Relaxed structures from a DFT study of Ti on Si's site at the Si core of the basal 90° Shockley partial in SiC (P63mc)

They can include metastable forms and reference structures, such as a clean host or a free molecule. Learned potentials proposed many of the starting structures, and made any amorphous part.

The defect in the dipole's cell (C448Si447Ti), relaxed in r2SCAN:
896
Lattice="19.5527 -20.1928 -1.5565 17.7566 20.1928 1.5522 0 0 12.3107" pbc="T T T"
Si 8.975 -2.386 -0.185
C 8.89 -5.503 -0.063
C 17.582 -17.966 -0.012
Si 19.372 -17.342 -0.008
C 19.455 -15.449 -0.01
Si 15.938 -14.795 -0.01
Si 21.244 -14.823 -0.011
C 15.97 -12.905 -0.011
C 21.284 -12.921 -0.013
Si 14.205 -12.275 -0.012
Si 19.512 -12.288 -0.012
Si 24.853 -12.31 -0.02
C 14.204 -10.401 -0.013
C 19.521 -10.396 -0.011
C 24.866 -10.399 -0.014
Si 12.429 -9.79 -0.015
Si 17.743 -9.765 -0.011
Si 23.084 -9.756 -0.012
Si 28.433 -9.763 -0.016
C 12.412 -7.916 -0.02
C 17.721 -7.873 -0.011
C 23.076 -7.845 -0.01
C 28.443 -7.834 -0.01
Si 8.883 -7.352 -0.036
Si 14.172 -7.282 -0.013
Si 19.49 -7.24 -0.01
Si 24.858 -7.2 -0.009
Si 30.237 -7.21 -0.016
C 14.131 -5.405 -0.009
C 19.437 -5.35 -0.008
C 24.83 -5.289 -0.003
C 30.265 -5.293 -0.017
Si 10.645 -4.886 -0.02
Si 5.41 -4.811 -0.021
Si 15.875 -4.748 -0.007
Si 21.202 -4.705 -0.009
Si 32.087 -4.695 -0.009
Si 26.622 -4.63 0.034
C 10.654 -3.055 -0.009
C 5.492 -2.925 -0.019
C 15.774 -2.857 0
C 21.086 -2.81 -0.012
C 32.173 -2.792 -0.012
Si 13.989 -2.254 0.003
Si 3.792 -2.238 0.011
Si 19.266 -2.197 -0.006
Si 24.651 -2.112 0.013
Si 30.389 -2.117 -0.015
C 13.785 -0.366 0.027
C 19.053 -0.312 -0.004
C 36.012 -0.304 -0.005
C 26.57 -2.705 0.098
C 4.057 -0.345 0.072
Si 5.934 0.244 0.123
Si 11.991 0.229 0.071
Si 27.17 0.539 0.4
Si 9.406 0.204 1.202
C 8.073 -3.027 1.362
Si 25.071 0.542 1.422
C 8.968 2.095 1.413
C 20.234 -17.98 1.534
C 22.12 -15.466 1.53
C 16.807 -15.432 1.528
Si 23.92 -14.851 1.522
Si 18.585 -14.808 1.528
C 13.325 -12.882 1.528
C 18.623 -12.912 1.527
C 23.954 -12.939 1.521
Si 16.856 -12.281 1.527
Si 22.178 -12.295 1.525
C 11.549 -10.409 1.525
C 16.86 -10.398 1.526
C 22.191 -10.395 1.527
C 27.54 -10.41 1.522
Si 9.773 -9.804 1.522
Si 15.084 -9.776 1.526
Si 20.409 -9.762 1.528
Si 25.761 -9.756 1.525
C 9.765 -7.94 1.51
C 15.063 -7.893 1.525
C 20.392 -7.862 1.529
C 25.763 -7.834 1.529
Si 11.53 -7.324 1.525
Si 16.825 -7.256 1.528
Si 22.168 -7.225 1.529
Si 27.551 -7.193 1.535
C 6.257 -5.455 1.516
C 11.51 -5.463 1.529
C 16.773 -5.371 1.531
C 22.119 -5.33 1.531
C 27.561 -5.276 1.548
Si 8.03 -4.876 1.457
Si 13.243 -4.786 1.529
Si 18.527 -4.725 1.531
Si 23.893 -4.676 1.532
Si 29.388 -4.661 1.536
C 2.891 -2.87 1.542
C 13.168 -2.896 1.541
C 18.413 -2.832 1.534
C 23.775 -2.781 1.532
C 29.461 -2.764 1.54
Si 6.374 -2.357 1.526
Si 11.397 -2.31 1.526
Si 16.611 -2.216 1.541
Si 21.938 -2.173 1.531
Si 33.125 -2.176 1.532
C 21.686 -0.292 1.528
C 33.377 -0.284 1.512
Si 19.89 0.329 1.539
Si 35.172 0.335 1.53
Si 29.941 0.391 1.538
C 14.381 2.178 1.55
C 19.721 2.221 1.541
Si 5.182 2.797 1.544
Si 10.752 2.757 1.515
Si 16.153 2.822 1.545
Si 21.464 2.868 1.539
Si 31.859 2.893 1.546
C 5.249 4.697 1.535
C 10.688 4.66 1.531
C 16.067 4.712 1.542
C 21.392 4.752 1.544
C 31.92 4.779 1.544
Si 7.056 5.308 1.508
Si 12.469 5.315 1.539
Si 17.837 5.356 1.542
Si 23.142 5.409 1.549
Si 28.422 5.461 1.548
C 7.077 7.229 1.527
C 12.444 7.226 1.54
C 17.797 7.251 1.542
C 23.116 7.287 1.545
C 28.424 7.325 1.542
Si 10.655 7.853 1.538
Si 16.012 7.87 1.542
Si 21.34 7.89 1.543
Si 26.649 7.92 1.546
C 10.658 9.771 1.542
C 16.007 9.764 1.544
C 21.328 9.767 1.542
C 26.643 9.78 1.537
Si 14.23 10.401 1.544
Si 19.557 10.397 1.543
Si 24.867 10.386 1.539
C 14.253 12.307 1.547
C 19.572 12.288 1.544
C 24.866 12.253 1.534
Si 16.041 12.929 1.547
Si 21.348 12.9 1.542
C 16.098 14.823 1.55
C 21.39 14.782 1.543
Si 17.894 15.45 1.55
Si 27.667 -2.098 1.607
C 11.156 -0.421 1.592
C 1.348 -0.317 1.551
C 16.392 -0.331 1.558
Si 3.154 0.303 1.568
Si 14.57 0.285 1.583
C 3.354 2.194 1.551
C 30.084 2.287 1.56
C 24.902 2.396 1.552
Si 26.654 2.998 1.599
C 26.66 4.853 1.571
C 18.007 17.346 1.556
Si 16.259 17.994 1.554
C 28.172 -0.244 1.739
C 6.746 -0.522 1.759
C 8.278 -0.526 2.472
Si 8.809 -2.357 2.905
Si 8.883 -7.338 3.045
C 8.879 -5.478 3.02
Si 10.619 -4.831 3.049
Si 24.677 -2.118 3.042
C 24.383 -0.237 3.001
C 30.828 -0.25 3.027
Si 22.542 0.361 3.048
Si 7.942 2.719 2.972
C 7.954 4.642 3.026
C 17.578 -17.964 3.067
Si 19.368 -17.341 3.07
C 19.453 -15.448 3.068
Si 15.949 -14.782 3.067
Si 21.241 -14.822 3.066
C 15.976 -12.897 3.067
C 21.282 -12.92 3.065
Si 14.208 -12.277 3.068
Si 19.511 -12.288 3.066
Si 24.855 -12.312 3.058
C 14.207 -10.404 3.066
C 19.52 -10.396 3.067
C 24.867 -10.4 3.064
Si 12.432 -9.794 3.064
Si 17.741 -9.767 3.067
Si 23.085 -9.757 3.066
Si 28.434 -9.763 3.064
C 12.419 -7.926 3.059
C 17.72 -7.874 3.068
C 23.077 -7.846 3.068
C 28.444 -7.835 3.074
Si 14.174 -7.283 3.063
Si 19.489 -7.241 3.068
Si 24.859 -7.201 3.068
Si 30.237 -7.209 3.077
C 14.134 -5.406 3.064
C 19.435 -5.352 3.07
C 24.832 -5.29 3.068
C 30.266 -5.292 3.087
Si 5.41 -4.817 3.065
Si 15.875 -4.746 3.07
Si 21.2 -4.707 3.07
Si 32.091 -4.699 3.076
Si 26.623 -4.624 3.073
C 5.497 -2.939 3.073
C 10.576 -2.936 3.056
C 15.771 -2.853 3.078
C 21.08 -2.815 3.07
C 32.188 -2.804 3.082
C 26.57 -2.691 3.072
Si 3.787 -2.247 3.081
Si 13.98 -2.248 3.085
Si 19.263 -2.198 3.074
Si 30.418 -2.113 3.076
C 13.7 -0.366 3.14
C 3.973 -0.349 3.111
C 19.045 -0.314 3.073
C 36.012 -0.303 3.078
Si 5.767 0.241 3.147
Si 0.51 0.321 3.095
Si 17.246 0.311 3.086
Si 32.573 0.359 3.058
C 6.069 2.131 3.067
C 11.662 2.12 3.086
C 17.068 2.205 3.082
C 22.347 2.249 3.08
C 32.713 2.254 3.078
C 27.525 2.379 3.14
Si 2.489 2.831 3.093
Si 13.453 2.782 3.089
Si 18.822 2.844 3.078
Si 24.061 2.937 3.098
Si 34.487 2.87 3.078
Si 29.276 3 3.091
C 13.377 4.681 3.08
C 18.739 4.731 3.08
C 24.025 4.808 3.098
C 29.298 4.852 3.082
Si 9.759 5.279 3.065
Si 15.156 5.335 3.082
Si 20.497 5.376 3.081
Si 31.069 5.437 3.082
Si 25.777 5.452 3.102
C 9.758 7.207 3.075
C 15.122 7.238 3.082
C 20.461 7.264 3.081
C 25.767 7.317 3.088
Si 7.978 7.862 3.069
Si 13.333 7.859 3.081
Si 18.682 7.879 3.081
Si 23.991 7.908 3.084
Si 29.309 7.921 3.081
C 13.332 9.766 3.083
C 18.672 9.766 3.082
C 23.982 9.774 3.079
Si 11.554 10.417 3.082
Si 16.898 10.399 3.083
Si 22.21 10.393 3.08
C 11.57 12.341 3.086
C 16.92 12.297 3.085
C 22.217 12.272 3.08
Si 13.369 12.948 3.085
Si 18.7 12.918 3.084
Si 23.991 12.87 3.073
C 13.415 14.848 3.088
C 18.755 14.808 3.087
Si 20.54 15.428 3.085
Si 15.226 15.465 3.089
C 15.335 17.363 3.091
Si 18.914 17.979 3.095
Si 11.821 0.22 3.187
Si 27.875 0.566 3.436
Si 8.34 0.214 4.293
C 8.059 -3.006 4.496
Si 29.976 0.538 4.479
C 8.796 2.082 4.503
C 20.231 -17.978 4.609
Si 22.037 -17.359 4.612
C 22.119 -15.464 4.604
C 16.804 -15.434 4.606
Si 18.584 -14.809 4.608
Si 23.919 -14.849 4.597
C 13.322 -12.889 4.606
C 18.623 -12.913 4.606
C 23.953 -12.938 4.597
Si 16.856 -12.281 4.607
Si 22.178 -12.295 4.602
C 11.55 -10.409 4.602
C 16.86 -10.398 4.607
C 22.191 -10.395 4.604
C 27.539 -10.411 4.6
Si 9.773 -9.806 4.597
Si 15.084 -9.774 4.605
Si 20.409 -9.761 4.605
Si 25.761 -9.755 4.603
C 9.766 -7.943 4.583
C 15.063 -7.891 4.604
C 20.393 -7.86 4.607
C 25.761 -7.831 4.607
Si 11.529 -7.322 4.589
Si 16.824 -7.256 4.606
Si 22.17 -7.223 4.607
Si 27.546 -7.182 4.611
C 6.258 -5.461 4.597
C 11.508 -5.457 4.582
C 16.772 -5.371 4.609
C 22.125 -5.325 4.608
C 27.537 -5.249 4.622
Si 8.022 -4.867 4.556
Si 13.249 -4.798 4.603
Si 18.527 -4.726 4.61
Si 23.903 -4.669 4.606
Si 29.34 -4.606 4.611
C 2.893 -2.865 4.622
C 13.183 -2.918 4.613
C 18.412 -2.833 4.613
C 23.807 -2.766 4.598
C 29.338 -2.628 4.608
Si 11.416 -2.364 4.626
Si 6.378 -2.298 4.609
Si 16.612 -2.217 4.617
Si 21.949 -2.172 4.603
Si 33.136 -2.176 4.611
C 1.362 -0.317 4.644
C 16.405 -0.331 4.624
C 21.691 -0.292 4.584
C 33.378 -0.284 4.607
Si 14.595 0.287 4.64
Si 19.89 0.329 4.604
Si 35.169 0.336 4.618
Si 25.1 0.392 4.586
C 3.368 2.189 4.636
C 14.397 2.18 4.623
C 19.717 2.221 4.617
C 24.95 2.291 4.625
C 30.141 2.391 4.62
Si 10.683 2.684 4.599
Si 5.202 2.782 4.628
Si 16.16 2.825 4.621
Si 21.458 2.867 4.616
Si 31.893 2.936 4.618
C 10.655 4.619 4.61
C 5.256 4.687 4.616
C 16.071 4.714 4.619
C 21.39 4.753 4.62
C 26.657 4.841 4.64
C 31.94 4.809 4.619
Si 7.064 5.294 4.588
Si 12.452 5.295 4.616
Si 17.839 5.357 4.62
Si 23.136 5.421 4.625
Si 28.422 5.451 4.628
C 7.08 7.221 4.604
C 12.436 7.215 4.618
C 17.799 7.252 4.62
C 23.112 7.295 4.622
C 28.424 7.319 4.622
Si 10.653 7.853 4.614
Si 16.014 7.87 4.62
Si 21.337 7.893 4.621
Si 26.649 7.92 4.623
C 10.658 9.771 4.619
C 16.007 9.765 4.621
C 21.326 9.769 4.619
C 26.643 9.779 4.614
Si 14.23 10.403 4.621
Si 19.556 10.398 4.621
Si 24.868 10.388 4.616
C 14.253 12.309 4.624
C 19.571 12.287 4.622
C 24.867 12.258 4.611
Si 16.042 12.929 4.624
Si 21.346 12.899 4.62
C 16.099 14.823 4.627
C 21.389 14.78 4.622
Si 17.894 15.45 4.627
C 18.009 17.348 4.634
Si 16.259 17.994 4.632
Si 27.373 -2.062 4.663
C 6.595 -0.402 4.688
Si 3.181 0.298 4.669
Si 26.661 2.982 4.66
C 11.025 -0.534 4.836
C 26.861 -0.23 4.754
C 9.483 -0.554 5.513
Si 8.975 -2.386 5.97
C 17.577 -17.966 6.144
Si 19.369 -17.343 6.148
C 19.454 -15.449 6.146
Si 15.937 -14.796 6.144
Si 21.243 -14.824 6.145
C 15.969 -12.906 6.144
C 21.283 -12.921 6.143
Si 14.205 -12.275 6.144
Si 19.512 -12.288 6.144
Si 24.853 -12.31 6.136
C 14.204 -10.402 6.143
C 19.521 -10.396 6.144
C 24.865 -10.399 6.141
Si 12.429 -9.79 6.141
Si 17.742 -9.765 6.144
Si 23.084 -9.756 6.143
Si 28.433 -9.762 6.139
C 12.412 -7.916 6.136
C 17.721 -7.873 6.145
C 23.076 -7.846 6.146
C 28.443 -7.833 6.146
Si 8.884 -7.352 6.12
Si 14.171 -7.282 6.143
Si 19.49 -7.241 6.146
Si 24.857 -7.201 6.146
Si 30.236 -7.209 6.138
C 8.89 -5.503 6.092
C 14.131 -5.405 6.146
C 19.437 -5.35 6.148
C 30.264 -5.293 6.134
Si 10.645 -4.886 6.136
Si 5.41 -4.811 6.134
Si 15.875 -4.748 6.149
Si 21.202 -4.706 6.146
Si 32.085 -4.692 6.144
C 10.654 -3.055 6.146
C 5.492 -2.925 6.137
C 21.086 -2.81 6.145
C 32.171 -2.788 6.139
Si 30.385 -2.11 6.128
C 24.242 -0.258 6.109
C 30.69 -0.221 6.066
Si 22.492 0.353 6.133
Si 32.516 0.369 6.12
C 11.689 2.121 6.142
Si 7.953 2.723 6.091
Si 24.061 2.939 6.15
C 7.958 4.645 6.126
Si 9.759 5.282 6.144
Si 7.978 7.862 6.147
C 24.828 -5.29 6.151
Si 26.617 -4.627 6.178
C 15.774 -2.857 6.156
C 26.556 -2.702 6.226
Si 13.989 -2.254 6.158
Si 3.792 -2.238 6.167
Si 19.266 -2.197 6.15
Si 24.643 -2.117 6.164
C 13.785 -0.366 6.183
C 4.057 -0.345 6.228
C 19.054 -0.312 6.154
C 36.011 -0.304 6.156
Si 11.991 0.229 6.226
Si 0.5 0.323 6.171
Si 17.24 0.311 6.166
C 6.099 2.141 6.184
C 17.066 2.204 6.163
C 22.343 2.248 6.151
C 32.702 2.256 6.155
C 27.505 2.365 6.205
Si 13.465 2.794 6.153
Si 18.823 2.842 6.159
Si 34.483 2.868 6.159
Si 29.262 2.951 6.167
C 13.382 4.688 6.155
C 18.739 4.73 6.159
C 24.024 4.808 6.155
C 29.29 4.823 6.166
Si 15.159 5.338 6.156
Si 20.498 5.374 6.16
Si 31.061 5.426 6.159
Si 25.776 5.455 6.17
C 9.759 7.21 6.152
C 15.124 7.24 6.158
C 20.462 7.263 6.16
C 25.766 7.319 6.161
Si 13.334 7.858 6.156
Si 18.682 7.879 6.16
Si 23.991 7.909 6.16
Si 29.31 7.921 6.159
C 13.334 9.764 6.158
C 18.672 9.766 6.16
C 23.982 9.774 6.156
Si 11.556 10.412 6.159
Si 16.898 10.399 6.161
Si 22.21 10.393 6.158
C 11.577 12.329 6.163
C 16.919 12.297 6.163
C 22.217 12.272 6.158
Si 13.371 12.946 6.165
Si 18.7 12.919 6.162
Si 23.991 12.867 6.152
C 13.421 14.845 6.168
C 18.755 14.809 6.165
Si 20.541 15.431 6.164
Si 15.229 15.464 6.167
C 15.341 17.362 6.17
Si 18.916 17.98 6.176
Si 5.934 0.244 6.279
Si 27.177 0.541 6.459
Si 9.406 0.204 7.357
C 8.073 -3.027 7.518
Si 8.03 -4.876 7.612
Si 29.937 0.385 7.638
Si 25.091 0.542 7.568
C 8.968 2.095 7.568
C 20.232 -17.98 7.69
C 22.119 -15.466 7.685
C 16.803 -15.434 7.683
Si 23.92 -14.851 7.677
Si 18.582 -14.809 7.683
C 13.325 -12.884 7.683
C 18.622 -12.913 7.682
C 23.953 -12.939 7.677
Si 16.855 -12.282 7.682
Si 22.178 -12.295 7.681
C 11.549 -10.41 7.681
C 16.86 -10.399 7.682
C 22.191 -10.394 7.682
C 27.54 -10.41 7.678
Si 9.772 -9.806 7.678
Si 15.084 -9.777 7.682
Si 20.409 -9.762 7.683
Si 25.761 -9.755 7.68
C 9.765 -7.942 7.666
C 15.063 -7.893 7.681
C 20.392 -7.862 7.685
C 25.763 -7.833 7.684
Si 11.53 -7.324 7.681
Si 16.825 -7.256 7.684
Si 22.168 -7.225 7.685
Si 27.55 -7.19 7.689
C 6.258 -5.455 7.671
C 11.51 -5.463 7.684
C 16.773 -5.371 7.687
C 22.12 -5.33 7.686
C 27.559 -5.269 7.698
Si 13.242 -4.787 7.684
Si 18.528 -4.726 7.687
Si 23.894 -4.675 7.688
Si 29.391 -4.666 7.69
C 2.89 -2.87 7.697
C 13.168 -2.896 7.697
C 18.413 -2.833 7.69
C 23.779 -2.779 7.691
C 29.467 -2.776 7.689
Si 6.374 -2.357 7.682
Si 11.397 -2.311 7.681
Si 16.611 -2.216 7.697
Si 21.94 -2.174 7.688
Si 33.117 -2.175 7.685
Si 27.67 -2.109 7.704
C 11.156 -0.421 7.747
C 1.347 -0.317 7.708
C 16.392 -0.331 7.714
C 21.694 -0.291 7.687
C 28.208 -0.312 7.661
C 33.351 -0.281 7.668
Si 3.154 0.303 7.724
Si 14.57 0.285 7.738
Si 19.893 0.329 7.696
Si 35.158 0.336 7.687
C 3.354 2.194 7.707
C 14.381 2.178 7.705
C 19.723 2.222 7.697
C 30.077 2.283 7.703
C 24.909 2.392 7.701
Si 5.182 2.797 7.7
Si 10.752 2.757 7.67
Si 16.153 2.822 7.701
Si 21.467 2.867 7.694
Si 31.855 2.892 7.697
Si 26.655 3.015 7.731
C 5.249 4.697 7.691
C 10.688 4.66 7.686
C 16.067 4.712 7.697
C 21.394 4.752 7.699
C 31.918 4.778 7.697
C 26.657 4.867 7.711
Si 7.056 5.308 7.664
Si 12.469 5.315 7.694
Si 17.837 5.356 7.697
Si 23.145 5.407 7.703
Si 28.423 5.46 7.7
C 7.077 7.229 7.682
C 12.444 7.226 7.696
C 17.797 7.251 7.698
C 23.117 7.286 7.7
C 28.426 7.324 7.697
Si 10.655 7.853 7.693
Si 16.012 7.87 7.698
Si 21.34 7.889 7.698
Si 26.649 7.918 7.701
C 10.658 9.771 7.697
C 16.007 9.764 7.699
C 21.328 9.767 7.697
C 26.644 9.779 7.692
Si 14.23 10.401 7.699
Si 19.558 10.397 7.699
Si 24.867 10.385 7.694
C 14.253 12.308 7.703
C 19.572 12.288 7.7
C 24.866 12.253 7.69
Si 16.041 12.929 7.703
Si 21.348 12.9 7.697
C 16.098 14.823 7.706
C 21.39 14.782 7.699
Si 17.894 15.45 7.706
C 18.007 17.346 7.712
Si 16.258 17.994 7.71
C 6.747 -0.522 7.914
C 8.278 -0.527 8.627
Si 8.809 -2.357 9.061
Si 7.942 2.719 9.127
C 17.573 -17.965 9.222
Si 19.366 -17.342 9.225
C 19.451 -15.448 9.223
Si 15.947 -14.784 9.223
Si 21.24 -14.823 9.222
C 15.975 -12.899 9.223
C 21.282 -12.921 9.22
Si 14.207 -12.278 9.223
Si 19.51 -12.288 9.222
Si 24.855 -12.312 9.213
C 14.206 -10.405 9.222
C 19.52 -10.396 9.222
C 24.867 -10.4 9.219
Si 12.432 -9.794 9.219
Si 17.742 -9.767 9.222
Si 23.085 -9.756 9.221
Si 28.433 -9.762 9.219
C 12.419 -7.926 9.214
C 17.72 -7.874 9.223
C 23.078 -7.844 9.223
C 28.443 -7.833 9.229
Si 8.883 -7.339 9.2
Si 14.174 -7.283 9.218
Si 19.49 -7.241 9.224
Si 24.861 -7.198 9.223
Si 30.237 -7.211 9.232
C 8.879 -5.479 9.175
C 14.134 -5.406 9.219
C 19.436 -5.352 9.226
C 24.836 -5.286 9.224
C 30.265 -5.297 9.243
Si 5.41 -4.817 9.22
Si 10.619 -4.831 9.204
Si 15.875 -4.746 9.226
Si 21.201 -4.707 9.225
Si 32.089 -4.699 9.231
Si 26.627 -4.617 9.226
C 5.498 -2.939 9.228
C 10.576 -2.936 9.211
C 15.771 -2.853 9.233
C 21.082 -2.814 9.226
C 32.18 -2.8 9.237
C 26.584 -2.671 9.223
Si 3.787 -2.247 9.236
Si 13.98 -2.248 9.24
Si 19.264 -2.199 9.229
Si 24.687 -2.116 9.199
Si 30.405 -2.12 9.231
C 19.047 -0.314 9.228
C 36.003 -0.303 9.233
C 24.41 -0.233 9.164
C 30.766 -0.244 9.186
Si 17.247 0.311 9.241
Si 22.553 0.362 9.206
Si 32.538 0.363 9.217
C 6.069 2.131 9.223
C 11.662 2.12 9.241
C 17.069 2.205 9.237
C 22.353 2.249 9.235
C 32.701 2.254 9.234
Si 2.487 2.83 9.249
Si 13.453 2.782 9.245
Si 18.824 2.844 9.234
Si 34.481 2.869 9.234
Si 29.273 2.988 9.246
C 7.954 4.642 9.181
C 13.377 4.681 9.236
C 18.74 4.731 9.235
C 29.298 4.846 9.237
Si 9.759 5.279 9.22
Si 15.156 5.335 9.237
Si 20.499 5.375 9.236
Si 31.068 5.433 9.237
C 9.758 7.207 9.23
C 15.122 7.238 9.237
C 20.462 7.264 9.237
C 25.768 7.315 9.244
Si 7.978 7.862 9.225
Si 13.333 7.86 9.237
Si 18.682 7.879 9.236
Si 23.993 7.907 9.239
Si 29.309 7.919 9.237
C 13.332 9.766 9.238
C 18.672 9.766 9.237
C 23.983 9.773 9.234
Si 11.554 10.417 9.237
Si 16.899 10.399 9.238
Si 22.211 10.392 9.236
C 11.57 12.341 9.241
C 16.92 12.297 9.24
C 22.217 12.272 9.235
Si 13.368 12.95 9.24
Si 18.7 12.918 9.24
Si 23.991 12.87 9.229
C 18.755 14.808 9.243
C 13.413 14.85 9.243
Si 20.54 15.428 9.24
Si 15.223 15.467 9.244
C 15.329 17.366 9.246
C 13.699 -0.366 9.295
C 3.974 -0.349 9.266
Si 5.767 0.241 9.302
Si 11.821 0.22 9.342
Si 0.505 0.321 9.25
C 27.505 2.445 9.273
Si 24.068 2.934 9.254
C 24.029 4.804 9.253
Si 25.781 5.449 9.258
Si 18.913 17.979 9.251
Ti 27.807 0.49 9.503
Si 8.341 0.214 10.449
C 9.766 -7.943 10.738
Si 11.529 -7.322 10.744
C 11.508 -5.457 10.737
Si 8.022 -4.867 10.711
C 8.059 -3.006 10.651
C 21.695 -0.291 10.738
Si 29.962 0.516 10.722
C 8.796 2.082 10.658
Si 7.063 5.294 10.743
C 20.231 -17.978 10.763
Si 22.038 -17.359 10.766
C 22.119 -15.464 10.759
C 16.804 -15.435 10.762
Si 18.583 -14.81 10.763
Si 23.919 -14.849 10.752
C 13.321 -12.89 10.762
C 18.622 -12.913 10.761
C 23.953 -12.938 10.752
Si 16.856 -12.282 10.762
Si 22.178 -12.295 10.758
C 11.549 -10.41 10.758
C 16.86 -10.398 10.762
C 22.191 -10.394 10.759
C 27.539 -10.411 10.755
Si 9.773 -9.807 10.753
Si 15.084 -9.775 10.76
Si 20.409 -9.761 10.761
Si 25.761 -9.754 10.758
C 15.063 -7.891 10.759
C 20.394 -7.859 10.762
C 25.762 -7.831 10.763
Si 16.824 -7.256 10.761
Si 22.171 -7.222 10.762
Si 27.545 -7.181 10.767
C 6.258 -5.461 10.752
C 16.772 -5.371 10.764
C 22.128 -5.324 10.763
C 27.537 -5.245 10.779
Si 13.249 -4.798 10.758
Si 18.527 -4.726 10.765
Si 23.907 -4.667 10.762
Si 29.344 -4.612 10.768
C 2.893 -2.865 10.777
C 13.183 -2.918 10.768
C 18.412 -2.833 10.768
C 23.815 -2.763 10.755
C 29.345 -2.64 10.771
Si 11.416 -2.364 10.781
Si 6.378 -2.298 10.764
Si 16.612 -2.217 10.772
Si 21.953 -2.171 10.759
Si 33.129 -2.176 10.767
Si 27.39 -2.08 10.841
C 6.595 -0.402 10.843
C 1.362 -0.317 10.797
C 16.405 -0.331 10.779
C 33.356 -0.283 10.763
Si 3.181 0.298 10.823
Si 14.595 0.287 10.795
Si 19.892 0.329 10.758
Si 35.158 0.336 10.772
Si 25.124 0.398 10.763
C 3.368 2.189 10.79
C 14.397 2.18 10.778
C 19.719 2.221 10.771
C 24.949 2.294 10.789
C 30.131 2.382 10.786
Si 10.683 2.684 10.754
Si 5.202 2.782 10.783
Si 16.16 2.825 10.776
Si 21.46 2.867 10.771
Si 31.887 2.932 10.779
Si 26.661 2.975 10.827
C 10.655 4.619 10.765
C 5.256 4.687 10.771
C 16.071 4.714 10.774
C 21.391 4.753 10.775
C 26.657 4.84 10.805
C 31.937 4.805 10.776
Si 12.452 5.295 10.771
Si 17.839 5.357 10.774
Si 23.139 5.42 10.78
Si 28.422 5.447 10.786
C 7.08 7.222 10.759
C 12.435 7.215 10.773
C 17.799 7.252 10.775
C 23.113 7.294 10.778
C 28.425 7.316 10.777
Si 10.652 7.854 10.77
Si 16.014 7.87 10.775
Si 21.338 7.892 10.776
Si 26.65 7.916 10.78
C 10.658 9.771 10.774
C 16.007 9.765 10.776
C 21.327 9.769 10.775
C 26.644 9.776 10.77
Si 14.23 10.403 10.776
Si 19.557 10.397 10.776
Si 24.868 10.387 10.771
C 14.252 12.31 10.779
C 19.571 12.287 10.778
C 24.867 12.257 10.767
Si 16.041 12.93 10.779
Si 21.347 12.899 10.775
C 16.097 14.825 10.782
C 21.39 14.78 10.777
Si 17.893 15.451 10.782
C 18.006 17.349 10.789
Si 16.255 17.994 10.787
C 11.025 -0.534 10.991
C 26.875 -0.272 11.054
C 9.484 -0.554 11.668
Si 7.953 2.723 12.246
C 24.238 -0.253 12.267
C 30.692 -0.232 12.277
Si 0.501 0.322 12.323
Si 17.24 0.311 12.321
Si 22.49 0.355 12.287
Si 32.517 0.365 12.296
C 6.099 2.141 12.339
C 11.689 2.121 12.297
C 17.066 2.204 12.317
C 22.341 2.249 12.307
C 32.701 2.253 12.315
Si 13.465 2.794 12.308
Si 18.823 2.842 12.313
Si 24.058 2.941 12.311
Si 29.26 2.948 12.337
Si 34.482 2.867 12.316
C 7.958 4.645 12.281
C 13.382 4.688 12.311
C 18.739 4.73 12.314
C 24.024 4.809 12.313
C 29.29 4.821 12.325
Si 9.759 5.282 12.3
Si 15.159 5.338 12.312
Si 20.499 5.374 12.314
Si 25.778 5.449 12.335
Si 31.061 5.424 12.316
C 9.759 7.21 12.307
C 15.123 7.24 12.313
C 20.462 7.263 12.315
C 25.767 7.315 12.321
Si 7.978 7.862 12.302
Si 13.334 7.858 12.311
Si 18.682 7.879 12.315
Si 23.992 7.907 12.317
Si 29.309 7.92 12.314
C 13.334 9.764 12.313
C 18.672 9.766 12.315
C 23.983 9.773 12.311
Si 11.556 10.412 12.314
Si 16.898 10.399 12.316
Si 22.21 10.392 12.313
C 11.576 12.328 12.319
C 16.919 12.298 12.318
C 22.217 12.271 12.313
Si 13.371 12.946 12.32
Si 18.7 12.919 12.317
Si 23.991 12.867 12.308
C 13.42 14.846 12.323
C 18.755 14.809 12.32
Si 20.541 15.431 12.319
Si 15.227 15.465 12.322
C 15.337 17.364 12.326
Si 18.915 17.98 12.331
C 27.505 2.358 12.383
